Relaxed point defects in KCuSe (P63/mmc)

Each is one defect in a periodic cell, named by the atoms that it adds and removes. Nearby atoms may have rearranged, and its site needn't be the most stable one. Unless it was free, the lattice is the bulk crystal's, which may come from another functional.

One Se vacancy (Cu18K18Se17, charge +2), loosely relaxed in r2SCAN:
53
Lattice="0 0 9.6532 12.4699 0 0 6.235 10.7993 0" pbc="T T T"
K 2.114 3.62 0.027
K 10.359 3.616 0.026
K 6.239 10.764 0.029
K 6.238 3.617 0.058
K 4.176 7.194 0.059
K 8.3 7.191 0.06
K 12.474 7.269 0.117
K 10.455 10.765 0.116
K 14.489 10.765 0.113
Se 2.079 1.21 2.411
Se 6.24 1.216 2.411
Se 10.403 1.21 2.411
Cu 4.158 2.411 2.412
Cu 8.321 2.41 2.412
Cu 12.474 2.409 2.412
Se 4.159 4.805 2.41
Se 8.32 4.803 2.412
Se 12.476 4.8 2.411
Cu 6.239 6.003 2.412
Cu 10.397 5.997 2.411
Cu 14.551 6.001 2.409
Se 6.24 8.409 2.411
Se 10.388 8.399 2.411
Se 14.564 8.401 2.409
Cu 8.314 9.609 2.412
Cu 12.475 9.601 2.409
Cu 16.635 9.611 2.41
K 12.475 7.27 4.705
K 10.456 10.764 4.707
K 14.489 10.765 4.707
K 2.116 3.619 4.795
K 6.236 3.617 4.764
K 10.361 3.617 4.795
K 4.175 7.194 4.762
K 8.299 7.193 4.763
K 6.24 10.764 4.793
Cu 2.648 0.871 7.238
Cu 9.825 0.872 7.238
Cu 6.227 1.156 7.237
Se 4.219 2.469 7.241
Se 8.243 2.461 7.233
Cu 4.212 4.828 7.237
Cu 8.264 4.819 7.235
Cu 12.47 5.463 7.24
Se 6.239 6.001 7.237
Se 10.298 6.009 7.237
Se 14.643 6.011 7.238
Cu 6.237 8.349 7.239
Cu 10.422 8.397 7.238
Cu 14.522 8.399 7.238
Se 8.289 9.508 7.239
Se 16.654 9.511 7.237
Se 12.47 9.584 7.237

One Se vacancy (Cu18K18Se17, charge +1, atomic moments summing to 0.4 μB), relaxed in r2SCAN:
53
Lattice="0 0 9.6532 12.4699 0 0 6.235 10.7993 0" pbc="T T T"
K 6.238 3.613 0.038
K 4.172 7.195 0.044
K 8.305 7.194 0.045
K 12.473 7.227 0.059
K 10.429 10.775 0.066
K 14.512 10.773 0.07
Se 2.079 1.209 2.41
Se 6.241 1.213 2.411
Se 10.403 1.209 2.412
Cu 4.154 2.409 2.411
Cu 8.327 2.409 2.412
Cu 12.475 2.411 2.412
Se 4.156 4.802 2.408
Se 8.323 4.801 2.414
Se 12.475 4.802 2.41
Cu 6.239 6.003 2.412
Cu 10.4 5.994 2.412
Cu 14.547 5.997 2.409
Se 6.24 8.415 2.411
Se 10.393 8.398 2.411
Se 14.558 8.4 2.41
Cu 8.315 9.612 2.411
Cu 12.474 9.599 2.41
Cu 16.634 9.612 2.411
K 12.474 0.019 4.839
K 6.237 3.614 4.784
K 10.41 3.593 4.848
K 14.536 3.591 4.848
K 4.171 7.194 4.778
K 8.305 7.196 4.779
K 12.474 7.228 4.762
K 10.429 10.775 4.755
K 14.514 10.773 4.751
Cu 2.45 0.992 7.239
Cu 9.996 0.975 7.237
Cu 6.236 1.165 7.235
Se 4.209 2.448 7.237
Se 8.261 2.451 7.237
Cu 4.186 4.826 7.238
Cu 8.29 4.829 7.239
Cu 12.473 5.196 7.235
Se 6.236 6.002 7.237
Se 10.339 6.017 7.239
Se 14.607 6.018 7.236
Cu 6.242 8.366 7.239
Cu 10.404 8.406 7.238
Cu 14.538 8.408 7.238
Se 8.299 9.542 7.239
Se 16.648 9.536 7.237
Se 12.47 9.585 7.237
K 12.473 0.02 9.638
K 10.41 3.591 9.628
K 14.536 3.592 9.626

One interstitial Se atom (Cu18K18Se19, charge -2), loosely relaxed in r2SCAN:
55
Lattice="0 0 9.6532 12.4699 0 0 6.235 10.7993 0" pbc="T T T"
K 14.555 3.629 0.018
K 10.367 3.673 0.027
K 12.484 7.28 0.008
K 4.069 0.016 0.051
K 8.428 0.01 0.078
K 6.244 3.737 0.051
Se 6.254 8.413 0.639
Cu 6.233 6.49 2.336
Cu 16.989 8.936 2.309
Cu 7.925 9.406 2.338
Se 2.035 1.24 2.401
Se 6.243 1.284 2.408
Se 10.384 1.344 2.421
Cu 4.12 2.466 2.405
Cu 8.321 2.547 2.412
Cu 12.464 2.507 2.435
Se 4.19 4.886 2.414
Se 12.478 4.898 2.42
Se 8.271 4.954 2.415
Cu 14.564 6.043 2.423
Cu 10.397 6.078 2.429
Se 14.606 8.44 2.394
Se 10.367 8.481 2.404
Cu 12.478 9.657 2.402
Se 6.272 8.436 3.846
K 8.433 0.001 4.722
K 4.05 0.007 4.758
K 2.099 3.624 4.796
K 6.239 3.741 4.764
K 10.361 3.672 4.799
K 12.482 7.293 4.798
K 12.425 0.323 4.939
K 8.55 7.119 4.991
K 16.452 7.102 5.02
Cu 2.095 1.22 7.241
Cu 6.241 1.231 7.237
Cu 10.35 1.229 7.24
Se 4.159 2.413 7.234
Se 8.305 2.431 7.236
Se 12.461 2.476 7.229
Cu 4.184 4.783 7.234
Cu 8.294 4.81 7.239
Cu 12.468 4.824 7.232
Se 6.235 5.989 7.232
Se 10.446 6.013 7.217
Se 14.495 6 7.196
Cu 10.404 8.481 7.238
Cu 14.544 8.47 7.236
Se 12.476 9.643 7.235
Se 8.332 9.65 7.241
Se 16.603 9.653 7.224
Cu 6.238 8.442 7.809
K 16.303 6.984 9.511
K 12.404 0.444 9.607
K 8.688 7.049 9.551

One interstitial Se atom (Cu18K18Se19, charge -1, atomic moments summing to 0.8 μB), relaxed in r2SCAN:
55
Lattice="0 0 9.6532 12.4699 0 0 6.235 10.7993 0" pbc="T T T"
K 4.104 0.018 0.045
K 8.366 0.022 0.045
K 10.376 3.639 0.019
K 14.564 3.638 0.018
K 6.24 3.696 0.043
K 12.472 7.263 0.018
Se 6.235 8.446 0.714
Cu 6.235 6.416 2.334
Cu 7.985 9.444 2.334
Cu 16.95 9.402 2.315
Se 2.058 1.217 2.41
Se 10.42 1.213 2.408
Se 6.242 1.264 2.419
Cu 4.138 2.465 2.407
Cu 8.343 2.469 2.409
Cu 12.471 2.465 2.428
Se 4.192 4.889 2.411
Se 8.289 4.892 2.411
Se 12.475 4.859 2.42
Cu 14.552 6.049 2.433
Cu 10.398 6.052 2.436
Se 10.356 8.458 2.412
Se 14.594 8.456 2.411
Cu 12.473 9.638 2.403
Se 6.239 8.442 3.684
K 4.081 0.007 4.774
K 8.394 0.007 4.773
K 2.107 3.629 4.796
K 10.366 3.632 4.795
K 6.238 3.725 4.779
K 12.472 7.279 4.798
K 12.465 0.274 4.976
K 8.514 7.121 4.987
K 16.43 7.124 4.991
Cu 2.108 1.233 7.24
Cu 6.233 1.233 7.235
Cu 10.359 1.235 7.241
Se 4.163 2.431 7.231
Se 8.301 2.431 7.227
Se 12.468 2.484 7.202
Cu 4.172 4.809 7.241
Cu 8.297 4.811 7.241
Cu 12.468 4.834 7.224
Se 10.436 6.013 7.205
Se 14.5 6.013 7.204
Cu 10.403 8.464 7.24
Cu 14.534 8.464 7.243
Se 12.468 9.643 7.233
Se 6.234 6.013 7.27
Se 8.326 9.647 7.262
Se 16.608 9.649 7.27
Cu 6.233 8.438 7.729
K 12.47 0.459 9.567
K 8.676 7.034 9.562
K 16.266 7.027 9.559

One interstitial K atom (Cu18K19Se18, charge +1), relaxed in r2SCAN:
55
Lattice="0 0 9.6532 12.4699 0 0 6.235 10.7993 0" pbc="T T T"
K 6.239 3.601 0.012
K 10.389 3.6 0.01
K 14.551 4.11 0.001
K 8.314 7.194 0.006
K 18.249 10.541 0.007
K 10.837 10.55 0.004
Se 6.235 1.213 2.425
Se 10.394 1.208 2.426
Cu 8.311 2.411 2.408
Se 4.165 4.802 2.414
Se 8.317 4.802 2.411
Se 12.472 4.806 2.409
Cu 6.245 5.997 2.407
Cu 10.389 6.005 2.404
Se 6.24 8.402 2.41
Se 10.394 8.405 2.407
Se 14.55 8.405 2.396
Cu 4.138 2.398 2.48
Cu 12.488 2.398 2.48
Cu 14.553 6.034 2.458
Cu 8.314 9.621 2.474
Cu 12.496 9.597 2.461
Cu 16.603 9.591 2.465
Se 2.079 1.201 2.882
K 8.313 0.025 4.815
K 6.244 3.604 4.83
K 10.382 3.6 4.83
K 14.551 3.717 4.846
K 4.181 7.184 4.809
K 8.312 7.188 4.828
K 12.448 7.185 4.808
K 10.497 10.739 4.848
K 18.607 10.739 4.849
Cu 2.087 1.195 6.83
Cu 6.245 1.197 7.219
Cu 10.38 1.2 7.227
Cu 4.164 4.798 7.218
Cu 8.314 4.788 7.245
Cu 12.454 4.796 7.218
Se 6.237 5.988 7.246
Se 10.387 5.993 7.242
Se 14.541 6.017 7.157
Cu 6.234 8.378 7.224
Cu 10.39 8.381 7.218
Cu 14.546 8.386 7.187
Se 12.493 9.574 7.163
Se 16.6 9.578 7.164
Se 4.149 2.389 7.26
Se 8.31 2.393 7.259
Se 12.482 2.382 7.257
Se 8.309 9.606 7.258
K 2.069 1.194 9.547
K 8.312 0.012 9.638
K 4.17 7.189 9.634
K 12.46 7.193 9.633

Se in place of one K atom (Cu18K17Se19, charge -1), loosely relaxed in r2SCAN:
54
Lattice="0 0 9.6532 12.4699 0 0 6.235 10.7993 0" pbc="T T T"
K 6.237 3.571 0.003
K 10.243 10.767 0.01
K 14.712 10.772 0.014
Cu 12.472 2.065 1.954
Cu 4.18 2.407 2.421
Cu 8.288 2.405 2.425
Se 12.472 4.71 2.403
Se 4.172 4.804 2.38
Se 8.306 4.805 2.381
Cu 6.237 6.006 2.423
Cu 10.429 5.973 2.395
Cu 14.512 5.972 2.399
Se 10.399 8.376 2.414
Se 14.554 8.378 2.41
Cu 8.309 9.589 2.438
Cu 12.474 9.587 2.415
Cu 16.644 9.596 2.43
Se 2.165 1.17 2.545
Se 6.236 1.181 2.456
Se 6.242 8.389 2.486
Se 10.314 1.18 2.566
K 2.161 3.605 4.751
K 10.31 3.617 4.753
K 4.164 7.17 4.82
K 8.313 7.163 4.826
K 12.47 7.197 4.81
K 6.241 10.767 4.796
K 6.236 3.557 4.87
K 10.377 10.79 4.901
K 14.566 10.788 4.901
Se 12.47 2.546 6.733
Se 8.31 9.533 7.139
Se 16.627 9.533 7.141
Cu 12.468 4.876 7.172
Se 6.236 5.943 7.239
Se 14.566 5.995 7.244
Cu 6.235 8.362 7.218
Cu 10.39 8.393 7.23
Cu 14.548 8.391 7.232
Cu 6.233 1.21 7.318
Se 4.073 2.328 7.305
Se 8.388 2.323 7.306
Cu 4.155 4.732 7.259
Cu 8.316 4.726 7.261
Se 10.37 5.998 7.251
Se 12.47 9.585 7.275
Cu 1.731 1.124 7.574
Cu 10.743 1.123 7.565
Se 12.469 1.07 9.392
K 10.396 3.618 9.645
K 14.542 3.62 9.642
K 12.472 7.201 9.648
K 4.232 7.29 9.646
K 8.244 7.291 9.645

Se in place of one K atom (Cu18K17Se19, charge -3), relaxed in r2SCAN:
54
Lattice="0 0 9.6532 12.4699 0 0 6.235 10.7993 0" pbc="T T T"
K 3.986 0.039 0.023
K 8.335 0.025 0.03
K 6.292 3.616 0.014
K 12.475 7.209 0.007
K 14.408 3.471 0.091
K 10.639 3.282 0.178
Cu 12.824 0.64 1.524
Cu 16.811 9.788 2.142
Se 4.154 4.864 2.332
Cu 14.537 6.122 2.344
Se 14.629 8.499 2.346
Se 6.222 1.242 2.38
Cu 4.223 2.502 2.397
Se 8.345 4.848 2.389
Se 12.496 4.912 2.421
Cu 6.268 5.989 2.437
Cu 10.417 6.059 2.388
Se 10.38 8.455 2.404
Cu 12.489 9.603 2.359
Cu 8.292 2.459 2.495
Cu 8.266 9.628 2.472
Se 2.222 1.234 2.697
Se 6.278 8.343 2.654
Se 10.311 1.326 2.813
K 8.195 0.049 4.77
K 12.425 0.081 4.781
K 14.504 3.68 4.767
K 4.202 7.093 4.779
K 12.497 7.233 4.799
K 4.247 0.011 4.854
K 6.294 3.602 4.878
K 10.443 3.663 4.86
K 8.257 7.198 4.953
Se 16.453 9.507 6.621
Se 12.513 2.464 7.069
Se 8.407 9.664 7.067
Cu 2.076 1.25 7.186
Cu 12.471 4.821 7.242
Cu 14.49 8.352 7.169
Cu 6.286 1.219 7.314
Se 8.418 2.323 7.324
Se 4.183 2.391 7.262
Cu 8.327 4.707 7.334
Cu 4.188 4.783 7.293
Se 6.27 5.926 7.279
Se 10.381 5.981 7.331
Se 14.56 5.97 7.297
Cu 10.398 8.363 7.257
Se 12.443 9.589 7.294
Cu 10.571 0.997 7.488
Cu 6.151 9.48 7.638
K 16.745 7.413 9.532
Se 17.754 10.602 9.54
K 8.142 7.401 9.605

Se in place of one K atom (Cu18K17Se19, charge -2, atomic moments summing to 0.8 μB), loosely relaxed in r2SCAN:
54
Lattice="0 0 9.6532 12.4699 0 0 6.235 10.7993 0" pbc="T T T"
K 4.033 0.036 0.012
K 12.477 7.21 0.012
K 10.595 3.385 0.138
K 14.418 3.486 0.084
Cu 12.62 0.772 1.649
Cu 16.812 9.767 2.132
Se 4.159 4.855 2.336
Se 6.246 1.233 2.392
Cu 8.313 2.445 2.442
Cu 4.233 2.489 2.393
Se 8.365 4.836 2.407
Se 12.505 4.913 2.42
Cu 6.275 5.975 2.437
Cu 10.43 6.07 2.391
Cu 14.549 6.117 2.356
Se 10.377 8.462 2.397
Se 14.643 8.504 2.37
Cu 8.243 9.646 2.439
Cu 12.492 9.597 2.375
Se 2.208 1.22 2.613
Se 6.279 8.338 2.636
Se 10.379 1.306 2.752
K 4.223 0.008 4.84
K 8.227 0.059 4.774
K 12.475 0.058 4.821
K 14.509 3.661 4.754
K 4.206 7.094 4.791
K 12.487 7.226 4.795
K 6.283 3.609 4.872
K 10.457 3.67 4.852
K 8.271 7.199 4.947
Se 16.468 9.518 6.701
Se 12.515 2.461 7.089
Se 8.398 9.661 7.134
Cu 2.083 1.253 7.203
Se 4.184 2.395 7.247
Cu 12.476 4.825 7.242
Cu 14.475 8.346 7.178
Cu 6.284 1.224 7.272
Se 8.423 2.326 7.3
Cu 8.321 4.721 7.327
Cu 4.196 4.789 7.277
Se 6.273 5.941 7.279
Se 10.384 5.979 7.323
Se 14.565 5.97 7.274
Cu 10.399 8.358 7.263
Se 12.443 9.594 7.258
Cu 10.574 1.005 7.523
Cu 6.141 9.428 7.688
K 4.264 7.356 9.545
K 6.279 3.613 9.65
K 8.187 7.345 9.624
Se 17.718 10.615 9.552
K 8.28 0.002 9.651

K in place of one Se atom (Cu18K19Se17, charge +1), relaxed in r2SCAN:
54
Lattice="0 0 9.6532 12.4699 0 0 6.235 10.7993 0" pbc="T T T"
K 2.108 3.612 0.039
K 6.235 3.604 0.007
K 10.37 3.606 0.047
K 8.317 7.198 0.011
K 12.473 7.219 0.049
K 16.622 7.201 0.007
K 6.234 10.772 0.06
K 10.43 10.78 0.077
K 14.504 10.776 0.085
Se 4.173 4.812 2.349
Se 6.237 8.388 2.341
Se 6.237 1.208 2.418
Cu 4.164 2.404 2.408
Cu 8.309 2.404 2.411
Se 8.301 4.812 2.356
Cu 6.235 6.001 2.363
Cu 10.394 6.009 2.401
Cu 14.547 6.009 2.402
Se 10.394 8.399 2.411
Se 14.551 8.399 2.413
Cu 8.326 9.6 2.402
Cu 12.471 9.596 2.419
Cu 16.618 9.601 2.406
Se 2.079 1.205 2.476
Se 10.398 1.206 2.491
Cu 12.473 2.411 2.506
Se 12.472 4.807 2.462
K 2.27 3.727 4.725
K 10.201 3.735 4.727
K 6.243 10.543 4.696
K 6.235 3.622 4.776
K 4.169 7.19 4.771
K 8.302 7.191 4.773
K 12.469 7.215 4.795
K 10.431 10.775 4.775
K 14.511 10.776 4.775
K 12.458 2.287 6.633
Cu 6.241 1.17 7.226
Se 4.234 2.461 7.214
Se 8.241 2.466 7.23
Cu 4.163 4.844 7.237
Cu 8.308 4.848 7.239
Se 6.234 5.999 7.21
Se 10.35 6.049 7.235
Se 14.592 6.053 7.221
Cu 6.24 8.365 7.239
Cu 10.4 8.428 7.233
Cu 14.541 8.437 7.226
Se 8.3 9.535 7.233
Se 16.647 9.535 7.233
Se 12.468 9.594 7.248
Cu 2.518 0.966 7.295
Cu 9.941 0.959 7.321
Cu 12.471 5.167 7.302

K in place of one Se atom (Cu18K19Se17, charge +3), loosely relaxed in r2SCAN:
54
Lattice="0 0 9.6532 12.4699 0 0 6.235 10.7993 0" pbc="T T T"
K 6.237 3.608 0.043
K 4.168 7.195 0.046
K 8.305 7.194 0.045
K 2.191 3.666 0.119
K 10.283 3.665 0.117
K 12.47 7.271 0.125
K 6.236 10.679 0.12
K 10.459 10.765 0.128
K 14.481 10.764 0.127
Se 2.075 1.21 2.438
Se 6.238 1.214 2.405
Se 10.401 1.209 2.437
Cu 4.171 2.406 2.405
Cu 8.303 2.405 2.405
Cu 12.472 2.41 2.449
Se 4.181 4.814 2.375
Se 8.295 4.814 2.375
Se 12.473 4.803 2.428
Cu 6.238 6.004 2.383
Cu 10.387 6.013 2.402
Cu 14.557 6.015 2.402
Se 6.238 8.384 2.375
Se 10.386 8.399 2.403
Se 14.559 8.399 2.403
Cu 8.322 9.598 2.406
Cu 12.472 9.6 2.403
Cu 16.62 9.598 2.405
K 6.235 3.618 4.739
K 2.269 3.711 4.674
K 10.207 3.709 4.675
K 4.173 7.19 4.744
K 8.297 7.191 4.744
K 12.471 7.276 4.69
K 6.235 10.588 4.671
K 10.464 10.759 4.69
K 14.476 10.759 4.69
K 12.474 2.376 6.999
Cu 2.734 0.826 7.239
Cu 9.738 0.827 7.237
Cu 6.228 1.155 7.228
Se 4.224 2.481 7.227
Se 8.242 2.475 7.22
Cu 4.223 4.834 7.232
Cu 8.253 4.827 7.23
Cu 12.469 5.529 7.24
Se 6.238 6.01 7.214
Se 10.29 5.999 7.226
Se 14.65 5.998 7.228
Cu 6.234 8.35 7.234
Cu 10.425 8.394 7.233
Cu 14.511 8.39 7.234
Se 8.282 9.506 7.23
Se 16.653 9.506 7.229
Se 12.469 9.586 7.236

K in place of one Se atom (Cu18K19Se17, charge +2, atomic moments summing to 0.6 μB), relaxed in r2SCAN:
54
Lattice="0 0 9.6532 12.4699 0 0 6.235 10.7993 0" pbc="T T T"
K 6.236 3.61 0.031
K 4.164 7.195 0.034
K 8.308 7.194 0.035
K 2.165 3.661 0.08
K 10.308 3.658 0.086
K 12.471 7.25 0.087
K 6.235 10.697 0.104
K 10.447 10.769 0.101
K 14.491 10.767 0.105
Se 2.08 1.207 2.432
Se 6.237 1.211 2.404
Se 10.396 1.207 2.438
Cu 4.168 2.407 2.405
Cu 8.305 2.406 2.407
Cu 12.472 2.411 2.439
Se 4.176 4.813 2.378
Se 8.3 4.813 2.382
Se 12.473 4.808 2.427
Cu 6.238 6.002 2.389
Cu 10.392 6.012 2.402
Cu 14.552 6.012 2.402
Se 6.238 8.387 2.379
Se 10.39 8.399 2.401
Se 14.556 8.399 2.402
Cu 8.324 9.599 2.406
Cu 12.472 9.597 2.401
Cu 16.62 9.599 2.407
K 2.234 3.694 4.701
K 10.239 3.698 4.7
K 12.47 7.252 4.727
K 6.24 10.611 4.687
K 10.454 10.765 4.713
K 14.487 10.763 4.711
K 6.236 3.621 4.76
K 4.173 7.19 4.758
K 8.299 7.191 4.759
K 12.459 2.329 7.011
Cu 2.645 0.883 7.241
Cu 9.813 0.871 7.243
Cu 6.235 1.158 7.224
Se 4.236 2.472 7.218
Se 8.236 2.471 7.222
Cu 4.193 4.836 7.234
Cu 8.281 4.836 7.235
Se 6.236 6.002 7.22
Se 10.311 6.034 7.226
Se 14.631 6.034 7.22
Cu 6.239 8.354 7.236
Cu 10.414 8.415 7.227
Cu 14.524 8.416 7.225
Se 8.292 9.513 7.227
Se 16.65 9.508 7.226
Se 12.469 9.589 7.233
Cu 12.471 5.38 7.258

Cu in place of one Se atom (Cu19K18Se17, charge -1), loosely relaxed in r2SCAN:
54
Lattice="0 0 9.6532 12.4699 0 0 6.235 10.7993 0" pbc="T T T"
Se 2.079 1.211 2.378
Se 6.24 1.207 2.403
Se 10.394 1.207 2.431
Cu 4.162 2.407 2.389
Cu 8.314 2.407 2.416
Cu 12.47 2.41 2.409
Se 4.163 4.806 2.382
Se 8.315 4.808 2.42
Se 12.475 4.808 2.397
Cu 6.238 6.008 2.407
Cu 10.395 6.003 2.407
Cu 14.552 6.004 2.392
Se 6.238 8.416 2.403
Se 10.392 8.41 2.396
Se 14.552 8.411 2.402
Cu 8.311 9.616 2.394
Cu 12.474 9.608 2.397
Cu 16.628 9.614 2.413
K 4.139 0.029 4.828
K 2.12 3.601 4.825
K 6.232 3.591 4.828
K 4.158 7.198 4.821
K 8.309 7.205 4.815
K 12.477 7.192 4.807
K 8.334 0.023 4.864
K 12.452 0.056 4.879
K 10.406 3.545 4.878
Cu 2.079 1.257 7.116
Cu 6.237 1.149 7.231
Cu 12.452 2.335 7.221
Se 4.213 2.39 7.23
Se 8.248 2.391 7.233
Cu 4.17 4.773 7.237
Cu 8.301 4.774 7.223
Cu 12.482 4.82 7.209
Se 6.238 5.999 7.227
Se 10.395 5.963 7.208
Se 14.557 5.97 7.246
Cu 6.234 8.387 7.233
Cu 10.377 8.38 7.228
Cu 14.553 8.384 7.232
Se 12.462 9.547 7.229
Se 8.314 9.603 7.226
Se 16.618 9.579 7.228
Cu 10.395 1.246 7.356
K 4.143 0.024 9.605
K 8.341 0.028 9.62
K 12.47 0.051 9.588
K 2.062 3.557 9.584
K 6.241 3.592 9.631
K 10.363 3.589 9.621
K 4.164 7.203 9.635
K 8.308 7.197 9.636
K 12.474 7.191 9.639

One interstitial Cu atom (Cu37K36Se36, charge +1), relaxed in r2SCAN:
109
Lattice="12.4699 0 0 6.235 10.7993 0 0 0 19.3064" pbc="T T T"
Se 2.103 1.22 2.412
Se 6.226 1.179 2.415
Se 10.341 1.239 2.413
Cu 4.23 2.449 2.415
Cu 12.463 2.446 2.413
Cu 8.208 2.462 2.416
Se 4.129 4.809 2.415
Se 8.336 4.817 2.415
Se 12.472 4.817 2.413
Cu 6.231 5.88 2.415
Cu 10.402 6.013 2.414
Cu 14.54 6.017 2.414
Se 6.24 8.332 2.412
Se 10.403 8.4 2.413
Se 14.543 8.402 2.413
Cu 8.347 9.574 2.414
Cu 12.473 9.591 2.414
Cu 16.59 9.578 2.414
Cu 18.699 10.797 2.418
K 6.232 3.601 4.886
K 10.403 3.613 4.883
K 14.537 3.611 4.882
K 8.326 7.206 4.883
K 12.472 7.203 4.864
K 16.619 7.205 4.883
K 10.392 10.792 4.882
K 14.548 10.796 4.882
K 12.468 0.001 5.211
Se 4.164 2.407 7.247
Se 8.313 2.407 7.247
Se 6.239 6.001 7.246
Se 10.394 6.004 7.247
Se 14.554 6.004 7.245
Se 12.473 9.607 7.245
Cu 2.098 1.215 7.304
Cu 6.239 1.206 7.253
Cu 10.379 1.215 7.306
Se 12.474 2.42 7.314
Cu 4.162 4.803 7.252
Cu 8.315 4.803 7.253
Cu 12.474 4.82 7.258
Cu 6.239 8.385 7.306
Cu 10.409 8.396 7.258
Cu 14.537 8.395 7.259
Se 8.33 9.598 7.314
Se 16.617 9.598 7.315
K 0.001 0.002 9.704
K 4.163 0 9.686
K 8.306 0 9.686
K 6.235 3.601 9.679
K 10.39 3.608 9.686
K 14.551 3.607 9.686
K 8.318 7.195 9.686
K 12.47 7.2 9.676
K 16.622 7.195 9.686
Se 2.077 1.199 12.066
Se 6.231 1.196 12.068
Se 10.385 1.199 12.066
Cu 4.158 2.401 12.067
Cu 8.304 2.401 12.067
Cu 12.466 2.403 12.066
Se 4.152 4.798 12.068
Se 8.311 4.798 12.068
Se 12.466 4.8 12.067
Cu 6.231 5.992 12.067
Cu 10.393 6.001 12.068
Cu 14.54 6 12.068
Se 6.231 8.394 12.066
Se 10.39 8.396 12.067
Se 14.542 8.395 12.067
Cu 8.314 9.595 12.066
Cu 12.465 9.592 12.068
Cu 16.618 9.595 12.066
K 0 0.002 14.43
K 4.162 0 14.448
K 8.307 0 14.448
K 10.39 3.606 14.448
K 14.55 3.606 14.448
K 8.317 7.196 14.448
K 16.623 7.196 14.448
K 6.235 3.601 14.457
K 12.47 7.2 14.46
Cu 2.098 1.215 16.831
Cu 10.38 1.215 16.83
Se 12.474 2.42 16.821
Cu 6.239 8.385 16.83
Se 8.33 9.598 16.821
Se 16.617 9.598 16.821
Cu 6.239 1.206 16.88
Se 4.164 2.407 16.888
Se 8.314 2.407 16.888
Cu 4.162 4.803 16.88
Cu 8.315 4.803 16.88
Cu 12.474 4.819 16.875
Se 6.239 6.001 16.889
Se 10.394 6.004 16.886
Se 14.554 6.004 16.887
Cu 10.409 8.396 16.874
Cu 14.537 8.396 16.874
Se 12.474 9.607 16.887
K 12.468 0.001 18.927
K 6.232 3.6 19.248
K 10.402 3.614 19.253
K 14.538 3.613 19.253
K 8.327 7.205 19.251
K 12.472 7.204 19.267
K 16.618 7.205 19.252
K 10.393 10.792 19.253
K 14.548 10.796 19.253

One Cu vacancy (Cu35K36Se36, charge -1), relaxed in r2SCAN:
107
Lattice="12.4699 0 0 6.235 10.7993 0 0 0 19.3064" pbc="T T T"
K 4.151 0.006 0.049
K 8.316 0.004 0.046
K 6.235 3.593 0.044
K 8.321 7.208 0.043
K 12.47 7.196 0.049
K 16.618 7.208 0.042
K 12.47 0.106 0.144
K 10.478 3.554 0.143
K 14.471 3.559 0.137
Se 2.12 1.182 2.413
Se 6.229 1.201 2.414
Se 10.339 1.173 2.412
Cu 4.156 2.38 2.414
Cu 8.309 2.377 2.414
Se 4.152 4.798 2.414
Se 8.313 4.794 2.413
Se 12.473 4.85 2.412
Cu 6.233 5.997 2.413
Cu 10.408 6.009 2.414
Cu 14.53 6.016 2.413
Se 6.229 8.405 2.412
Se 10.388 8.398 2.412
Se 14.543 8.396 2.413
Cu 8.327 9.615 2.413
Cu 12.466 9.597 2.414
Cu 16.602 9.612 2.413
K 12.469 0.106 4.682
K 10.478 3.552 4.683
K 14.47 3.559 4.69
K 4.151 0.006 4.778
K 8.317 0.004 4.78
K 6.235 3.593 4.782
K 8.321 7.209 4.783
K 12.47 7.195 4.777
K 16.618 7.209 4.784
Cu 2.08 1.205 7.219
Cu 6.238 1.209 7.226
Cu 10.396 1.205 7.218
Se 4.157 2.405 7.222
Se 8.32 2.405 7.222
Se 12.473 2.404 7.232
Cu 4.152 4.8 7.207
Cu 8.323 4.8 7.206
Cu 12.473 4.802 7.219
Se 6.238 6.002 7.223
Se 10.396 6 7.223
Se 14.549 6 7.223
Cu 6.238 8.408 7.213
Cu 10.397 8.399 7.23
Cu 14.549 8.399 7.23
Se 8.315 9.605 7.227
Se 12.473 9.606 7.246
Se 16.63 9.605 7.227
K 4.153 0.007 9.631
K 8.317 0.006 9.631
K 12.469 0.002 9.63
K 2.079 3.599 9.626
K 6.234 3.602 9.623
K 10.39 3.598 9.626
K 4.159 7.2 9.626
K 8.31 7.2 9.625
K 12.47 7.197 9.63
Se 2.076 1.2 12.066
Se 6.232 1.197 12.067
Se 10.388 1.2 12.066
Cu 4.158 2.402 12.067
Cu 8.305 2.402 12.067
Cu 12.467 2.403 12.067
Se 4.152 4.8 12.067
Se 8.312 4.8 12.067
Se 12.467 4.799 12.066
Cu 6.232 5.994 12.067
Cu 10.392 6.003 12.067
Cu 14.542 6.002 12.067
Se 6.232 8.397 12.066
Se 10.389 8.398 12.066
Se 14.544 8.398 12.066
Cu 8.313 9.597 12.066
Cu 12.467 9.594 12.067
Cu 16.62 9.597 12.066
K -0.001 0.001 14.505
K 4.15 0.007 14.502
K 8.319 0.006 14.502
K 2.078 3.597 14.507
K 6.234 3.602 14.509
K 10.392 3.597 14.507
K 4.16 7.201 14.508
K 8.309 7.201 14.508
K 12.47 7.197 14.502
Cu 2.08 1.205 16.915
Cu 6.238 1.21 16.906
Cu 10.395 1.205 16.915
Se 4.156 2.406 16.912
Se 8.319 2.406 16.911
Se 12.473 2.404 16.901
Cu 4.152 4.8 16.926
Cu 8.323 4.8 16.926
Cu 12.473 4.803 16.913
Se 6.237 6.002 16.911
Se 10.396 6 16.909
Se 14.549 6 16.909
Cu 6.237 8.408 16.921
Cu 10.397 8.399 16.901
Cu 14.548 8.399 16.902
Se 8.315 9.605 16.908
Se 12.472 9.606 16.886
Se 16.63 9.605 16.908
